Relaxed structures: Cu2CrSe4

A uniaxial stress strained Cu2CrSe4 along [001]. Positive strain is tensile. Indices refer to the conventional cell of the ordered crystal (I-42m). The atoms and the rest of the lattice relaxed, so that the only stress is the imposed one.

Cu2CrSe4 (I-42m), relaxed in r2SCAN+rVV10 (VASP):
{"group": "I-42m", "cell": {"a": 5.387, "c": 10.541}, "sites": [["Cr", "2a", 0, 0, 0], ["Cu", "4c", 0, 0.5, 0], ["Se", "8i", 0.2343, 0.2343, 0.8678]]}

Cu2CrSe4 (I-42m), relaxed in rev-vdW-DF2 (VASP):
{"group": "I-42m", "cell": {"a": 5.399, "c": 10.47}, "sites": [["Cr", "2a", 0, 0, 0], ["Cu", "4c", 0, 0.5, 0], ["Se", "8i", 0.2339, 0.2339, 0.8644]]}

Cu2CrSe4 (I-42m), -1% uniaxial strain along [001], relaxed in r2SCAN+rVV10 (VASP):
{"group": "I-42m", "cell": {"a": 5.393, "c": 10.438}, "sites": [["Cr", "2a", 0, 0, 0], ["Cu", "4c", 0, 0.5, 0], ["Se", "8i", 0.2343, 0.2343, 0.8668]]}

Cu2CrSe4 (I-42m), -1% uniaxial strain along [001], relaxed in rev-vdW-DF2 (VASP):
{"group": "I-42m", "cell": {"a": 5.408, "c": 10.365}, "sites": [["Cr", "2a", 0, 0, 0], ["Cu", "4c", 0, 0.5, 0], ["Se", "8i", 0.2338, 0.2338, 0.8634]]}

Cu2CrSe4 (I-42m), +1% uniaxial strain along [001], relaxed in r2SCAN+rVV10 (VASP):
{"group": "I-42m", "cell": {"a": 5.379, "c": 10.648}, "sites": [["Cr", "2a", 0, 0, 0], ["Cu", "4c", 0, 0.5, 0], ["Se", "8i", 0.2344, 0.2344, 0.8688]]}

Cu2CrSe4 (I-42m), +1% uniaxial strain along [001], relaxed in rev-vdW-DF2 (VASP):
{"group": "I-42m", "cell": {"a": 5.392, "c": 10.575}, "sites": [["Cr", "2a", 0, 0, 0], ["Cu", "4c", 0, 0.5, 0], ["Se", "8i", 0.234, 0.234, 0.8654]]}

Cu2CrSe4 (I-42m), +2% uniaxial strain along [001], relaxed in r2SCAN+rVV10 (VASP):
{"group": "I-42m", "cell": {"a": 5.373, "c": 10.754}, "sites": [["Cr", "2a", 0, 0, 0], ["Cu", "4c", 0, 0.5, 0], ["Se", "8i", 0.2345, 0.2345, 0.8698]]}

Cu2CrSe4 (I-42m), +2% uniaxial strain along [001], relaxed in rev-vdW-DF2 (VASP):
{"group": "I-42m", "cell": {"a": 5.386, "c": 10.679}, "sites": [["Cr", "2a", 0, 0, 0], ["Cu", "4c", 0, 0.5, 0], ["Se", "8i", 0.2341, 0.2341, 0.8665]]}

Cu2CrSe4 (I-42m), +2% uniaxial strain along [001], other dimensions held, relaxed in r2SCAN+rVV10 (VASP):
{"group": "I-42m", "cell": {"a": 5.387, "c": 10.754}, "sites": [["Cr", "2a", 0, 0, 0], ["Cu", "4c", 0, 0.5, 0], ["Se", "8i", 0.2342, 0.2342, 0.8701]]}

Cu2CrSe4 (I-42m), +2% uniaxial strain along [001], other dimensions held, relaxed in rev-vdW-DF2 (VASP):
{"group": "I-42m", "cell": {"a": 5.399, "c": 10.679}, "sites": [["Cr", "2a", 0, 0, 0], ["Cu", "4c", 0, 0.5, 0], ["Se", "8i", 0.2339, 0.2339, 0.8668]]}
